Relaxed structures from a DFT study of an O vacancy near the interface of amorphous SiO2 on amorphous InGaZnO4

They can include metastable forms and reference structures, such as a clean host or a free molecule. Learned potentials proposed many of the starting structures, and made any amorphous part.

A reaction's end (Ga20H2In20O149Si35Zn20), relaxed in HSE06:
246
Lattice="11 0 0 0 11 0 0 0 26.3236" pbc="T T T"
O 6.872 4.545 0
Si 9.304 10.059 0.107
O 7.616 9.947 0.189
O 9.746 0.532 0.412
O 6.706 1.884 0.39
O 4.641 3.754 0.537
O 1.542 7.493 0.514
Zn 8.835 2.137 0.573
Zn 0.425 5.801 0.583
Ga 6.271 0.146 0.711
O 2.173 2.5 0.708
O 2.173 10.463 0.803
In 5.369 5.788 0.902
O 9.518 6.037 0.992
O 6.62 7.446 1.111
O 9.977 9.026 1.19
In 8.582 7.582 1.86
Ga 0.922 8.689 1.93
Zn 2.988 3.86 1.974
In 1.917 1 2.186
O 9.026 3.209 2.165
O 1.032 4.715 2.18
O 6.035 10.757 2.472
O 4.297 5.401 2.668
Zn 4.592 9.362 2.728
Ga 10.663 3.592 2.843
O 2.709 8.445 2.847
O 10.985 7.445 3.099
O 0.753 10.246 3.083
O 5.97 2.83 3.156
O 0.418 1.988 3.271
O 3.1 2.513 3.434
O 3.512 10.916 3.362
Zn 7.838 2.487 3.47
O 8.147 8.506 3.659
Ga 5.53 4.495 3.784
Zn 3.637 6.977 3.782
Zn 7.41 10.268 3.831
O 6.996 5.599 3.935
Zn 0.806 5.85 3.89
In 5.041 1.185 3.995
O 8.546 0.81 4.205
Ga 2.217 9.847 4.166
O 5.128 8.199 4.272
O 10.339 4.48 4.497
In 10.621 0.599 4.586
In 9.935 8.095 4.766
Zn 6.82 7.375 4.874
O 2.382 6.115 4.97
Ga 2.567 2.169 5.183
O 6.195 10.886 5.271
O 1.721 0.533 5.374
O 4.737 4.573 5.444
In 8.381 4.91 5.378
O 7.298 3.119 5.53
O 10.599 9.791 5.613
O 2.616 8.975 5.699
O 4.283 1.873 5.872
O 8.585 6.93 5.863
Zn 5.049 9.303 5.968
O 0.146 7.024 6.175
In 7.871 1.188 6.339
O 10.05 1.727 6.347
O 1.83 3.521 6.255
Zn 10.825 3.538 6.311
Ga 3.129 4.947 6.313
Ga 1.871 7.511 6.549
Ga 5.633 3.495 6.705
O 6.186 7.937 6.966
In 2.066 10.453 7.249
O 9.431 4.676 7.25
O 8.241 10.31 7.325
Zn 10.102 10.096 7.408
O 3.013 6.372 7.469
Ga 9.97 6.491 7.507
O 4.257 10.138 7.541
Ga 4.54 0.961 7.648
O 6.166 1.853 7.576
O 6.587 4.881 7.633
O 3.962 3.863 7.861
Ga 7.477 8.775 7.956
O 2.754 1.263 8.059
O 1.573 8.615 8.176
Zn 5.583 6.587 8.316
Zn 10.33 1.658 8.448
Ga 2.343 2.976 8.428
O 0.365 10.996 8.434
O 8.452 2.192 8.536
Ga 7.922 4.01 8.641
O 8.775 7.526 8.553
O 0.511 3.235 8.763
O 0.352 6.139 8.799
In 2.287 7.003 9.424
Ga 6.765 1.544 9.501
O 4.341 7.696 9.507
O 5.067 0.712 9.553
O 6.915 9.293 9.645
Ga 10.792 4.662 9.717
Zn 4.724 4.021 9.801
In 4.764 9.665 9.781
O 6.547 3.374 9.942
O 8.947 4.963 9.905
Zn 0.952 9.775 10.063
O 3.011 3.022 10.198
Ga 8.251 6.7 10.21
O 6.448 6.353 10.306
O 3.58 5.564 10.546
O 2.885 10.248 10.8
O 10.338 10.64 10.798
O 7.606 0.91 11.011
In 8.404 9.941 10.979
O 1.415 8.079 11.084
In 3.235 1.228 11.231
Ga 4.876 6.771 11.271
O 0.558 5.036 11.363
O 9.169 7.649 11.449
Zn 2.395 4.303 11.525
O 9.69 2.653 11.55
Ga 10.603 1.077 11.957
O 5.044 2.019 12.012
In 7.603 2.866 11.954
O 4.796 8.536 12.045
O 1.304 1.784 12.095
In 0.198 6.976 12.379
Zn 10.614 3.901 12.695
H 7.34 6.257 12.74
H 7.984 5.887 12.832
In 2.757 8.991 12.761
O 7.57 9.559 12.821
O 4.656 5.768 13.026
O 9.934 0.041 13.405
O 2.251 6.892 13.352
Zn 8.5 7.966 13.434
O 3.38 0.817 13.475
Si 4.902 1.403 13.518
O 2.522 4.227 13.458
O 10.102 5.569 13.633
Ga 5.767 9.22 13.556
O 5.894 0.123 13.721
O 10.357 8.362 13.745
Zn 7.871 0.254 13.812
In 6.111 4.156 13.838
O 1.333 10.044 13.764
Si 3.219 5.676 13.863
O 8.271 2.054 14.21
In 1.937 2.182 14.153
O 10.882 2.743 14.235
Si 10.809 9.867 14.161
O 6.734 7.842 14.43
O 5.064 2.567 14.593
O 4.108 9.165 14.562
Si 9.513 2.562 15.103
Si 9.756 5.498 15.231
O 6.384 5.348 15.423
O 3.487 5.694 15.459
O 8.676 6.669 15.535
O 9.118 4.062 15.6
Si 7.032 6.767 15.626
O 10.353 10.043 15.721
O 2.044 2.1 16.137
O 0.092 5.705 16.097
Si 4.068 9.71 16.105
O 9.827 1.572 16.339
O 5.413 10.581 16.316
O 2.78 10.584 16.502
O 7.929 10.818 16.521
Si 9.537 0.024 16.704
O 4.437 3.756 17.019
Si 3.633 5.138 16.977
O 6.622 7.413 17.041
O 4.194 8.493 17.148
Si 2.483 1.026 17.216
Si 6.529 0.209 17.271
O 6.32 1.809 17.385
O 2.134 4.968 17.584
Si 0.62 5.521 17.605
Si 4.983 2.562 17.935
Si 5.249 7.523 17.884
O 4.467 6.121 17.963
O 3.817 1.454 18.051
O 9.966 10.731 18.224
O 1.335 0.85 18.339
O 0.592 7.001 18.272
O 10.639 4.546 18.459
O 6.476 10.576 18.76
Si 10.941 0.688 19.099
O 10.117 2.068 19.279
O 5.747 8.101 19.324
O 5.384 3.15 19.395
O 2.612 8.126 19.607
Si 10.373 3.583 19.732
Si 1.173 7.391 19.712
Si 5.878 9.621 19.907
O 4.356 9.976 20.348
O 3.138 3.998 20.448
O 0.221 0.036 20.541
O 0.184 8.398 20.498
O 1.375 6.035 20.553
O 0.672 3.53 20.676
Si 4.721 3.862 20.663
O 9.139 4.116 20.662
O 5.258 5.377 20.873
Si 3.338 8.843 20.868
Si 1.792 4.583 21.086
O 6.744 9.774 21.252
Si 0.611 9.712 21.357
O 2.188 9.599 21.71
O 4.048 7.674 21.753
O 4.999 3.001 22.001
Si 5.006 6.418 22.078
Si 8.84 3.965 22.244
O 6.469 6.962 22.436
O 7.569 3.017 22.501
O 1.92 4.735 22.682
O 8.898 8.021 22.843
O 10.858 9.751 22.765
Si 6.784 10.361 22.774
O 6.109 0.827 22.876
Si 6.14 2.425 22.977
O 10.167 3.433 22.992
O 8.533 5.401 22.98
O 8.366 10.59 23.089
Si 7.853 6.864 23.213
O 4.362 5.577 23.333
Si 9.443 9.443 23.422
O 6.125 9.363 23.834
Si 2.913 5.071 23.89
O 5.808 2.897 24.496
Si 10.562 3.449 24.564
O 2.349 6.35 24.726
O 0.732 2.368 24.821
O 2.961 3.705 24.774
O 7.582 6.895 24.821
O 9.674 9.379 25.009
O 2.985 0.932 25.085
O 2.823 9.091 25.064
O 10.877 4.938 25.169
O 9.131 3.173 25.313
Si 2.245 2.373 25.413
In 8.692 5.255 25.639
In 6.18 8.441 25.616
Si 2.74 7.586 25.7
Si 3.17 10.49 25.86
Si 5.95 3.209 26.074
O 4.291 7.283 26.176
O 4.774 10.31 26.304

A reaction's end (Ga20H2In20O149Si35Zn20), relaxed in HSE06:
246
Lattice="11 0 0 0 11 0 0 0 26.3236" pbc="T T T"
O 6.867 4.561 0.014
O 4.747 10.33 0.02
Si 9.301 10.083 0.078
O 7.61 9.97 0.163
O 9.736 0.561 0.368
O 6.702 1.909 0.404
O 1.556 7.505 0.517
Zn 8.843 2.166 0.587
O 4.63 3.778 0.551
Zn 0.435 5.822 0.587
Ga 6.269 0.168 0.705
O 2.163 2.51 0.714
O 2.123 10.456 0.808
In 5.388 5.811 0.926
O 9.531 6.072 0.991
O 6.644 7.468 1.121
O 9.99 9.067 1.163
In 8.617 7.62 1.873
Ga 0.947 8.743 1.906
Zn 3.002 3.885 1.976
In 1.916 1.022 2.194
O 9.064 3.26 2.158
O 1.064 4.754 2.184
O 6.064 10.796 2.469
O 4.333 5.422 2.688
Zn 4.634 9.398 2.722
O 2.744 8.48 2.833
Ga 10.701 3.633 2.855
O 0 7.503 3.083
O 0.759 10.265 3.118
O 6 2.866 3.186
O 0.432 2.016 3.273
O 3.53 10.954 3.333
O 3.124 2.545 3.433
Zn 7.867 2.544 3.452
O 8.179 8.575 3.647
Ga 5.572 4.535 3.812
Zn 3.679 7.013 3.763
Zn 7.447 10.335 3.829
O 7.04 5.63 3.93
Zn 0.832 5.925 3.901
In 5.055 1.218 4
Ga 2.257 9.87 4.144
O 8.569 0.889 4.216
O 5.162 8.234 4.266
O 10.385 4.544 4.497
In 10.651 0.658 4.643
Zn 6.87 7.417 4.848
In 9.98 8.194 4.761
O 2.441 6.153 4.951
Ga 2.582 2.219 5.178
O 6.21 10.918 5.255
O 1.746 0.579 5.371
In 8.453 4.968 5.388
O 4.792 4.615 5.482
O 7.329 3.215 5.577
O 2.63 9.037 5.699
O 10.474 9.895 5.703
O 8.629 6.972 5.81
O 4.287 1.897 5.878
Zn 5.101 9.342 5.954
O 0.223 7.067 6.105
O 1.88 3.582 6.241
In 7.949 1.288 6.324
O 10.11 1.904 6.302
Zn 10.893 3.692 6.345
Ga 3.165 4.986 6.305
Ga 1.928 7.553 6.532
Ga 5.69 3.562 6.747
O 6.272 7.982 6.948
In 2.04 10.514 7.235
O 9.486 4.834 7.327
O 3.03 6.399 7.459
Ga 10.045 6.675 7.498
O 4.287 10.171 7.526
O 8.16 10.614 7.538
Ga 4.556 0.998 7.627
O 6.182 1.893 7.573
Zn 10.049 9.895 7.597
O 6.604 4.917 7.75
O 4.003 3.896 7.911
Ga 7.545 8.908 7.89
O 2.785 1.286 8.11
O 9.241 8.186 8.2
O 1.655 8.661 8.198
Zn 10.39 1.689 8.334
O 0.357 0.025 8.402
Zn 5.727 6.666 8.377
O 8.527 2.29 8.488
Ga 2.418 3.007 8.5
Ga 7.966 4.062 8.714
O 0.588 3.29 8.772
O 0.396 6.217 8.79
Ga 6.903 1.454 9.351
In 2.336 7.001 9.409
O 4.393 7.657 9.513
O 5.111 0.721 9.575
O 6.887 9.092 9.607
Ga 10.801 4.739 9.651
In 4.803 9.644 9.665
Zn 4.852 4.07 9.803
O 6.644 3.272 10.006
O 8.963 4.96 10.017
Zn 1.023 9.731 10.007
O 3.163 2.997 10.274
O 6.361 6.159 10.408
O 3.54 5.55 10.575
O 7.707 0.653 10.806
O 2.981 10.197 10.781
O 10.404 10.462 10.81
In 8.485 9.64 10.871
Ga 8.07 6.251 11.074
O 1.498 8.05 11.105
In 3.4 1.168 11.152
O 9.303 7.601 11.245
O 0.563 4.988 11.328
Ga 4.826 6.724 11.301
O 9.661 2.521 11.54
Zn 2.389 4.266 11.526
Ga 10.619 0.952 11.872
In 7.584 2.479 11.887
O 1.331 1.647 12.015
O 5.47 2.031 12.149
O 4.765 8.407 12.128
In 0.196 6.946 12.309
Zn 10.584 3.84 12.607
H 7.78 6.157 12.681
O 7.566 9.35 12.748
H 7.171 4.139 12.768
In 2.747 8.932 12.753
O 4.585 5.649 13.106
O 3.532 0.879 13.294
O 2.197 6.821 13.39
Zn 8.463 7.748 13.438
O 9.932 10.975 13.384
O 2.47 4.13 13.469
Si 5.076 1.334 13.569
O 10.156 5.508 13.598
Ga 5.769 9.096 13.582
Zn 7.944 0.033 13.743
O 10.329 8.298 13.699
O 1.33 10.013 13.781
O 5.967 10.989 13.775
Si 3.119 5.59 13.903
In 1.883 2.029 14.036
O 8.194 1.957 14.009
O 10.834 2.65 14.14
In 5.893 4.211 14.057
Si 10.792 9.788 14.139
O 6.713 7.817 14.572
O 4.075 9.14 14.568
O 5.183 2.449 14.705
Si 9.433 2.473 14.943
Si 9.75 5.396 15.17
O 9.025 3.972 15.435
O 3.433 5.6 15.492
O 8.694 6.586 15.52
O 6.366 5.334 15.607
Si 7.064 6.741 15.735
O 10.294 9.962 15.691
O 2.101 1.967 16.004
O 0.061 5.536 16.09
Si 4.045 9.639 16.12
O 9.701 1.498 16.2
O 5.335 10.585 16.331
O 7.864 10.733 16.508
O 2.731 10.458 16.558
Si 9.471 10.962 16.651
O 4.407 3.697 17.036
Si 3.601 5.081 17.022
O 4.255 8.41 17.133
Si 2.46 0.952 17.168
O 6.704 7.354 17.179
Si 6.484 0.154 17.279
O 6.296 1.755 17.431
O 2.104 4.907 17.631
Si 0.58 5.443 17.607
Si 5.273 7.453 17.933
O 3.769 1.396 18.033
Si 4.944 2.498 17.957
O 4.462 6.062 17.985
O 1.261 0.888 18.247
O 0.545 6.942 18.23
O 9.921 10.722 18.171
O 10.593 4.494 18.474
O 6.436 10.497 18.756
Si 10.9 0.671 19.048
O 10.062 2.034 19.278
O 5.318 3.087 19.421
O 5.701 8.043 19.388
O 2.559 8.071 19.576
Si 1.113 7.346 19.677
Si 10.332 3.541 19.752
Si 5.824 9.581 19.926
O 4.291 9.934 20.328
O 0.122 8.366 20.445
O 3.099 3.999 20.47
O 1.295 5.999 20.537
O 0.227 10.998 20.466
O 0.637 3.488 20.689
Si 4.681 3.834 20.682
O 9.098 4.08 20.672
Si 3.284 8.787 20.842
O 5.251 5.34 20.87
Si 1.741 4.565 21.098
Si 0.562 9.676 21.307
O 6.676 9.777 21.272
O 3.998 7.625 21.729
O 2.13 9.531 21.687
O 4.955 2.985 22.025
Si 4.979 6.389 22.066
Si 8.803 3.952 22.257
O 6.429 6.959 22.437
O 7.532 3.005 22.519
O 1.874 4.744 22.691
O 10.796 9.757 22.702
O 8.853 8.021 22.829
Si 6.731 10.36 22.794
O 6.059 0.825 22.911
Si 6.102 2.423 23.003
O 10.137 3.434 23.001
O 8.498 5.4 22.963
O 8.316 10.589 23.089
Si 7.818 6.858 23.206
O 4.336 5.549 23.318
Si 9.401 9.445 23.399
O 6.077 9.357 23.85
Si 2.887 5.065 23.891
O 5.78 2.91 24.517
Si 10.543 3.463 24.571
O 2.352 6.352 24.731
O 0.707 2.376 24.83
O 2.939 3.698 24.771
O 7.563 6.893 24.816
O 9.666 9.392 24.982
O 2.955 0.928 25.099
O 2.827 9.094 25.071
O 10.87 4.951 25.17
O 9.111 3.199 25.32
Si 2.221 2.374 25.421
In 6.182 8.445 25.631
In 8.688 5.278 25.659
Si 2.75 7.588 25.704
Si 3.147 10.491 25.879
Si 5.938 3.229 26.092
O 4.302 7.286 26.179

A reaction's end (Ga20In20O149Si35Zn20), relaxed in HSE06:
244
Lattice="11 0 0 0 11 0 0 0 26.3236" pbc="T T T"
O 4.766 10.32 0.036
Si 9.308 10.084 0.09
O 7.618 9.967 0.191
O 9.74 0.561 0.387
O 6.705 1.898 0.368
O 4.65 3.763 0.548
O 1.585 7.489 0.542
Zn 8.833 2.162 0.604
Zn 0.452 5.812 0.614
Ga 6.276 0.166 0.739
O 2.189 2.495 0.755
O 2.145 10.447 0.843
In 5.415 5.792 0.93
O 9.547 6.051 1.025
O 6.686 7.438 1.112
O 10.014 9.059 1.157
In 8.649 7.619 1.899
Ga 0.97 8.741 1.936
Zn 3.022 3.876 2.012
In 1.929 1.009 2.241
O 9.069 3.212 2.201
O 1.074 4.728 2.197
O 6.068 10.801 2.504
O 4.36 5.399 2.696
Zn 4.637 9.411 2.775
Ga 10.712 3.604 2.876
O 2.739 8.48 2.874
O 10.999 7.502 3.099
O 6.022 2.833 3.223
O 0.777 10.27 3.152
O 0.461 2.006 3.347
O 3.526 10.957 3.393
Zn 7.89 2.5 3.524
O 3.152 2.552 3.494
O 8.195 8.57 3.671
Ga 5.595 4.509 3.829
Zn 3.698 6.999 3.763
O 7.055 5.614 3.949
Zn 0.831 5.915 3.903
Zn 7.432 10.316 3.892
In 5.059 1.214 4.075
Ga 2.255 9.861 4.205
O 8.578 0.845 4.292
O 5.167 8.22 4.276
O 10.397 4.536 4.497
In 10.659 0.63 4.705
In 9.982 8.17 4.799
O 2.453 6.127 4.936
Zn 6.864 7.404 4.873
Ga 2.608 2.209 5.229
O 6.175 10.888 5.303
In 8.459 4.964 5.409
O 1.77 0.581 5.464
O 4.817 4.581 5.5
O 7.346 3.187 5.616
O 2.711 9.027 5.745
O 10.653 9.825 5.723
O 8.618 6.981 5.847
O 4.285 1.873 5.985
Zn 5.064 9.318 6.015
O 0.227 7.015 6.126
O 10.116 1.898 6.338
O 1.923 3.566 6.329
Zn 10.919 3.682 6.325
Ga 3.2 5.006 6.298
In 7.933 1.277 6.422
Ga 1.917 7.556 6.539
Ga 5.706 3.548 6.802
O 6.27 7.942 6.934
O 9.528 4.788 7.269
In 2.115 10.517 7.31
O 3.031 6.406 7.446
O 8.273 10.483 7.368
Ga 10.084 6.606 7.561
Zn 10.134 9.831 7.603
O 4.302 10.197 7.625
O 6.213 1.919 7.69
Ga 4.63 1.006 7.77
O 6.656 4.896 7.781
Ga 7.602 8.843 7.815
O 4.047 3.935 7.944
O 1.618 8.636 8.191
Zn 10.417 1.681 8.327
O 9.288 8.129 8.277
O 0.395 0.026 8.429
O 2.848 1.294 8.353
Ga 2.443 3.088 8.462
Zn 5.828 6.674 8.458
O 8.531 2.194 8.588
Ga 8.003 3.995 8.715
O 0.612 3.25 8.782
O 0.461 6.158 8.82
In 2.378 6.976 9.407
O 4.41 7.671 9.491
O 6.887 9.062 9.51
Ga 6.974 1.492 9.703
Ga 10.87 4.679 9.701
O 5.187 0.719 9.751
O 9.048 5.02 9.839
In 4.84 9.647 9.798
Zn 4.873 4.111 9.851
Zn 0.918 9.598 9.945
O 6.655 3.309 10.108
O 3.124 3.093 10.303
O 6.391 6.213 10.477
O 3.598 5.595 10.607
O 2.811 10.118 10.663
O 10.269 10.234 10.73
In 2.93 1.135 10.783
In 8.409 9.358 10.85
O 7.852 0.536 11.016
O 1.427 7.967 11.107
Ga 8.011 5.755 11.281
Ga 4.857 6.837 11.311
O 9.556 2.601 11.441
O 0.662 4.932 11.375
Ga 10.261 0.895 11.59
Zn 2.542 4.352 11.664
O 9.021 7.269 11.664
O 1.058 1.463 11.813
O 4.759 8.673 11.943
In 7.638 3.397 12.254
In 0.142 6.886 12.343
Zn 10.684 3.709 12.557
In 2.691 9.019 12.638
O 5.623 2.737 12.745
O 3.499 1.075 12.832
O 7.539 9.373 12.75
Zn 7.803 0.369 13.059
O 4.587 6.261 13.124
O 9.854 0.044 13.273
O 5.875 0.114 13.439
Si 4.948 1.424 13.51
O 2.072 7.087 13.534
Ga 5.76 9.191 13.475
O 2.895 4.425 13.579
O 10.275 5.421 13.608
Zn 8.49 7.904 13.589
O 10.393 8.387 13.648
O 1.287 10.216 13.762
In 1.624 1.37 13.879
Si 3.202 6.018 13.925
O 8.187 2.123 13.955
O 10.863 2.592 14.113
Si 10.707 9.902 14.064
In 4.938 3.962 14.489
O 6.597 7.806 14.485
O 4.057 9.281 14.458
Si 9.451 2.49 14.92
O 4.651 2.016 14.965
O 6.46 5.111 15.011
Si 9.755 5.397 15.133
O 8.596 6.553 15.281
O 9.129 3.971 15.509
O 3.552 5.896 15.544
Si 6.932 6.554 15.453
O 10.254 10.022 15.621
O 1.92 1.795 15.811
Si 4.095 9.672 16.045
O 10.969 5.716 16.132
O 9.661 1.513 16.179
O 5.394 10.594 16.264
O 2.782 10.436 16.571
O 7.862 10.742 16.621
Si 9.453 10.985 16.638
O 4.436 3.89 16.876
Si 3.537 5.251 17.047
O 6.573 6.928 16.985
O 4.34 8.385 16.975
Si 2.421 0.956 17.059
Si 6.466 0.24 17.257
O 6.266 1.855 17.318
O 2.041 4.942 17.544
Si 0.51 5.493 17.618
Si 4.915 2.611 17.811
Si 5.297 7.426 17.839
O 3.705 1.571 17.852
O 4.329 6.152 18.12
O 9.992 10.71 18.129
O 1.301 0.913 18.221
O 0.502 6.957 18.302
O 10.586 4.485 18.476
O 6.333 10.693 18.776
Si 10.945 0.664 19.02
O 5.861 8.132 19.187
O 10.088 2.015 19.265
O 5.251 3.21 19.275
O 2.531 8.044 19.606
Si 1.08 7.343 19.744
Si 10.348 3.518 19.753
Si 5.833 9.624 19.863
O 4.285 9.877 20.267
O 0.289 10.995 20.439
O 3.109 4.062 20.477
O 0.109 8.374 20.513
Si 4.695 3.871 20.625
O 1.247 5.993 20.599
O 0.662 3.467 20.681
O 9.122 4.05 20.684
Si 3.286 8.763 20.848
O 5.304 5.353 20.858
Si 1.735 4.56 21.128
O 6.658 9.764 21.235
Si 0.587 9.698 21.331
O 4.041 7.613 21.71
O 2.155 9.524 21.71
O 5.016 2.961 21.916
Si 5.011 6.375 22.073
Si 8.83 3.942 22.272
O 7.559 2.997 22.538
O 6.453 6.948 22.461
O 1.873 4.707 22.721
O 10.811 9.816 22.719
O 8.886 8.029 22.819
Si 6.731 10.347 22.763
O 6.058 0.813 22.873
Si 6.112 2.412 22.966
O 10.162 3.426 23.023
O 8.533 5.402 22.951
O 8.317 10.589 23.041
Si 7.858 6.86 23.209
O 4.341 5.518 23.298
Si 9.41 9.464 23.392
O 6.101 9.35 23.841
Si 2.899 5.05 23.908
O 5.754 2.898 24.475
Si 10.564 3.464 24.598
O 2.381 6.352 24.734
O 2.952 3.693 24.801
O 7.614 6.903 24.818
O 0.723 2.376 24.87
O 9.649 9.415 24.977
O 2.968 0.922 25.13
O 2.839 9.089 25.097
O 10.891 4.956 25.185
O 9.132 3.204 25.346
Si 2.238 2.367 25.46
In 6.213 8.446 25.638
In 8.708 5.284 25.681
Si 2.773 7.578 25.724
Si 3.164 10.483 25.909
Si 5.938 3.216 26.054
O 4.328 7.277 26.188
O 6.868 4.552 26.282
